Relaxed structures: F-43m GaP(110) on Fd-3m Ge(100)

3 cells of GaP(110) on 4 of Ge(100), with [1-10] along [011]; the film is strained by +4.1% and −1.8% in the plane and +0.1% along its normal. The learned potential PET-MAD placed the film on the substrate, for up to three pairs of terminations. DFT then relaxed up to 6 Å on each side of the interface, with the rest of the substrate held and the rest of the film rigid, and the same atoms of each slab alone.

The interface (30 Ga, 64 Ge, 8 H and 30 P atoms), relaxed in r2SCAN+rVV10:
132
Lattice="4.0008 0 0 0 16.0032 0 0 0 56" pbc="T T F"
H 1.194 2.016 7.231
H 2.812 2.007 7.236
H 1.194 6.016 7.231
H 2.812 6.008 7.236
H 1.194 10.017 7.231
H 2.812 10.009 7.236
H 1.194 14.018 7.231
H 2.812 14.01 7.236
Ge 0.005 2.009 8.175
Ge 0.005 6.01 8.175
Ge 0.005 10.011 8.175
Ge 0.005 14.011 8.175
Ge 0.003 0.008 9.552
Ge 0.003 4.009 9.552
Ge 0.003 8.01 9.552
Ge 0.003 12.011 9.552
Ge 2.004 0.005 10.962
Ge 2.004 4.005 10.962
Ge 2.004 8.006 10.962
Ge 2.004 12.007 10.962
Ge 2.001 2.005 12.383
Ge 2.001 6.005 12.383
Ge 2.001 10.006 12.383
Ge 2.001 14.007 12.383
Ge 0 2 13.799
Ge 0 6.001 13.799
Ge 0 10.002 13.799
Ge 0 14.003 13.799
Ge 0 0 15.214
Ge 0 4.001 15.214
Ge 0 8.002 15.214
Ge 0 12.002 15.214
Ge 2 0 16.628
Ge 2 4.001 16.628
Ge 2 8.002 16.628
Ge 2 12.002 16.628
Ge 2 2 18.043
Ge 2 6.001 18.043
Ge 2 10.002 18.043
Ge 2 14.003 18.043
Ge 0 2 19.457
Ge 0 6.001 19.457
Ge 0 10.002 19.457
Ge 0 14.003 19.457
Ge 0 0 20.872
Ge 0 4.001 20.872
Ge 0 8.002 20.872
Ge 0 12.002 20.872
Ge 2 0 22.286
Ge 2 4.001 22.286
Ge 2 8.002 22.286
Ge 2 12.002 22.286
Ge 2 2 23.701
Ge 2 6.001 23.701
Ge 2 10.002 23.701
Ge 2 14.003 23.701
Ge 0.009 1.989 25.091
Ge 0.002 9.982 25.119
Ge 3.953 14.032 25.131
Ge 0.048 5.98 25.165
Ge 3.779 0.045 26.548
Ge 0.271 3.928 26.544
Ge 3.772 12.004 26.492
Ge 0.218 8.006 26.58
Ge 1.735 12.035 27.91
Ge 1.734 0.011 27.995
Ge 2.328 3.843 28
Ge 2.267 8.085 28.054
Ge 2.711 5.954 29.155
Ge 1.542 10.046 29.344
Ge 1.905 13.981 29.399
Ge 1.66 1.998 29.616
Ga 0.602 15.044 31.242
P 2.612 0.5 31.308
Ga 0.678 3.754 31.308
P 2.667 5.16 31.328
P 2.627 10.809 31.418
Ga 0.579 9.588 31.562
Ga 2.648 6.686 33.185
P 0.64 7.98 33.214
Ga 2.552 12.324 33.205
P 0.556 13.634 33.18
Ga 2.638 1.513 33.393
P 0.637 2.763 33.417
Ga 0.62 9.476 35.124
P 2.614 10.835 35.102
P 2.612 0.097 35.235
Ga 0.633 4.197 35.235
P 2.632 5.465 35.194
Ga 0.608 14.833 35.195
Ga 2.621 1.491 37.103
P 0.622 2.799 37.104
Ga 2.621 6.825 37.103
P 0.622 8.133 37.104
Ga 2.621 12.16 37.103
P 0.622 13.467 37.104
P 2.622 0.132 39.028
Ga 0.62 4.158 39.027
P 2.622 5.466 39.028
Ga 0.62 9.493 39.027
P 2.622 10.8 39.028
Ga 0.62 14.827 39.027
Ga 2.621 1.491 40.951
P 0.622 2.799 40.952
Ga 2.621 6.825 40.951
P 0.622 8.133 40.952
Ga 2.621 12.16 40.951
P 0.622 13.467 40.952
P 2.622 0.132 42.876
Ga 0.62 4.158 42.875
P 2.622 5.466 42.876
Ga 0.62 9.493 42.875
P 2.622 10.8 42.876
Ga 0.62 14.827 42.875
Ga 2.625 1.508 44.776
P 0.624 2.822 44.811
Ga 2.625 6.842 44.776
P 0.624 8.156 44.811
Ga 2.625 12.176 44.776
P 0.624 13.491 44.811
P 2.626 0.134 46.71
P 2.626 5.468 46.71
P 2.626 10.803 46.71
Ga 0.627 4.162 46.785
Ga 0.627 9.496 46.785
Ga 0.627 14.831 46.785
Ga 2.619 1.871 48.26
Ga 2.619 7.206 48.26
Ga 2.619 12.54 48.26
P 0.621 2.968 48.834
P 0.621 8.302 48.834
P 0.621 13.636 48.834

The strained slab of F-43m GaP(110) alone (30 Ga and 30 P atoms), relaxed in r2SCAN+rVV10:
60
Lattice="4.0008 0 0 0 16.0032 0 0 0 30.72" pbc="T T F"
P 2.652 0.247 6.516
P 2.653 5.582 6.514
P 2.653 10.916 6.515
Ga 0.651 4.487 7.089
Ga 0.651 9.821 7.09
Ga 0.65 15.154 7.09
Ga 2.659 1.443 8.566
P 0.658 2.749 8.64
Ga 2.657 6.777 8.565
P 0.656 8.084 8.64
Ga 2.659 12.111 8.565
P 0.658 13.418 8.641
P 2.655 0.102 10.539
P 2.655 5.436 10.538
P 2.655 10.772 10.538
Ga 0.654 4.122 10.574
Ga 0.654 9.457 10.575
Ga 0.656 14.791 10.574
Ga 2.652 1.439 12.474
P 0.653 2.747 12.475
Ga 2.652 6.773 12.474
P 0.653 8.081 12.475
Ga 2.652 12.108 12.474
P 0.653 13.415 12.475
P 2.653 0.079 14.399
Ga 0.651 4.106 14.398
P 2.653 5.414 14.399
Ga 0.651 9.44 14.398
P 2.653 10.748 14.399
Ga 0.651 14.775 14.398
Ga 2.652 1.439 16.322
P 0.653 2.747 16.323
Ga 2.652 6.773 16.322
P 0.653 8.081 16.323
Ga 2.652 12.108 16.322
P 0.653 13.415 16.323
P 2.653 0.079 18.247
Ga 0.651 4.106 18.246
P 2.653 5.414 18.247
Ga 0.651 9.44 18.246
P 2.653 10.748 18.247
Ga 0.651 14.775 18.246
Ga 2.656 1.455 20.147
Ga 2.656 6.79 20.147
Ga 2.656 12.124 20.147
P 0.655 2.77 20.182
P 0.655 8.104 20.182
P 0.655 13.439 20.182
P 2.657 0.082 22.081
P 2.657 5.416 22.081
P 2.657 10.751 22.081
Ga 0.658 4.11 22.156
Ga 0.658 9.444 22.156
Ga 0.658 14.778 22.156
Ga 2.65 1.819 23.631
Ga 2.65 7.154 23.631
Ga 2.65 12.488 23.631
P 0.652 2.916 24.206
P 0.652 8.25 24.206
P 0.652 13.584 24.206
